Relaxed structures: P63/mmc WB2(0001) on R-3 MgTiO3(0001)

3 cells of WB2(0001) on 1 of MgTiO3(0001), with [1-100] along [1-210]; the film is strained by −3.1% and −3.1% in the plane and +1.9% along its normal. The learned potential PET-MAD placed the film on the substrate, for up to three pairs of terminations. DFT then relaxed up to 6 Å on each side of the interface, with the rest of the substrate held and the rest of the film rigid, and the same atoms of each slab alone.

The interface (24 B, 8 Mg, 24 O, 8 Ti and 12 W atoms), relaxed in r2SCAN+rVV10:
76
Lattice="5.0446 0 0 -2.5223 4.3688 0 0 0 44.8" pbc="T T F"
Mg 2.52 4.367 6.924
O 1.862 0.048 7.254
O 4.069 1.589 7.253
O 1.63 2.729 7.256
Ti -0.003 2.912 8.078
Ti 2.519 1.456 8.587
O 0.848 1.59 9.452
O -1.569 2.838 9.451
O 0.72 4.308 9.45
Mg 0 0.001 10.402
Mg 0 2.913 10.944
O 1.538 0.084 11.868
O 4.203 1.29 11.868
O 1.826 2.995 11.868
Ti 2.522 1.456 12.67
Ti 0 0 13.284
O 3.364 0.166 14.086
O 0.984 1.372 14.086
O 3.219 2.83 14.086
Mg 0 2.913 14.982
Mg 2.522 1.456 15.573
O -0.697 1.538 16.469
O 1.538 2.996 16.469
O -0.842 4.203 16.469
Ti 0 0 17.271
Ti 0 2.913 17.885
O 0.697 1.374 18.687
O -1.68 3.078 18.687
O 0.984 4.285 18.687
Mg 2.522 1.456 19.731
Mg 0.001 0 20
O 1.666 0.115 21.206
O 4.115 1.384 21.206
O 1.79 2.87 21.205
Ti 0 2.911 21.931
Mg -2.521 4.367 22.555
Ti 2.522 1.454 22.78
O 0.717 1.621 23.303
O -1.474 2.934 23.301
O 0.761 4.178 23.302
W 3.363 0.004 25.401
W 0.848 1.454 25.401
W 3.362 2.908 25.403
B 0.003 2.914 26.938
B 0.003 0.001 26.95
B 2.525 1.457 26.954
B 3.368 0.001 27.57
B 0.843 1.457 27.571
B -1.679 2.915 27.571
W 0.004 0.004 29.2
W 2.525 1.457 29.199
W 0.004 2.913 29.193
B 0.842 1.453 30.846
B 4.205 1.453 30.846
B 1.682 2.909 30.846
B 3.364 2.909 30.846
B -0.84 4.366 30.846
B 0.842 4.366 30.846
W 2.523 1.452 32.501
W 0 2.909 32.501
W 2.523 4.365 32.501
B 0.84 1.455 34.069
B 3.363 2.911 34.069
B 0.84 4.367 34.069
B 2.523 1.454 34.709
B 0 2.91 34.709
B 2.523 4.366 34.709
W 0.844 1.454 36.316
W -1.679 2.91 36.316
W 0.843 4.366 36.316
B -0.84 1.453 37.94
B 2.523 1.453 37.944
B 0.001 2.909 37.944
B 1.683 2.91 37.94
B -0.839 4.366 37.94
B 2.523 4.365 37.944

The strained slab of P63/mmc WB2(0001) alone (24 B and 12 W atoms), relaxed in r2SCAN+rVV10:
36
Lattice="5.0446 0 0 -2.5223 4.3688 0 0 0 25.6" pbc="T T F"
W 3.369 0.004 6.529
W 0.847 1.46 6.529
W -1.676 2.916 6.529
B 0.005 0.003 8.046
B 2.527 1.459 8.046
B 0.005 2.915 8.046
B 3.37 0.005 8.663
B 0.847 1.461 8.663
B -1.675 2.918 8.663
W 0.007 0.005 10.291
W 2.529 1.462 10.291
W 0.007 2.918 10.291
B 1.686 0.002 11.939
B 3.368 0.002 11.939
B -0.836 1.458 11.939
B 0.846 1.458 11.939
B -1.677 2.914 11.939
B 1.686 2.914 11.939
W 0.004 0.001 13.594
W 2.527 1.457 13.594
W 0.004 2.913 13.594
B 3.367 0.004 15.162
B 0.844 1.46 15.162
B -1.678 2.916 15.162
B 0.004 0.002 15.802
B 2.526 1.459 15.802
B 0.004 2.915 15.802
W 3.37 0.003 17.41
W 0.847 1.459 17.41
W -1.675 2.915 17.41
B 0.005 0.001 19.038
B 1.687 0.002 19.033
B -0.836 1.458 19.033
B 2.527 1.458 19.038
B 0.005 2.914 19.038
B 1.687 2.914 19.033
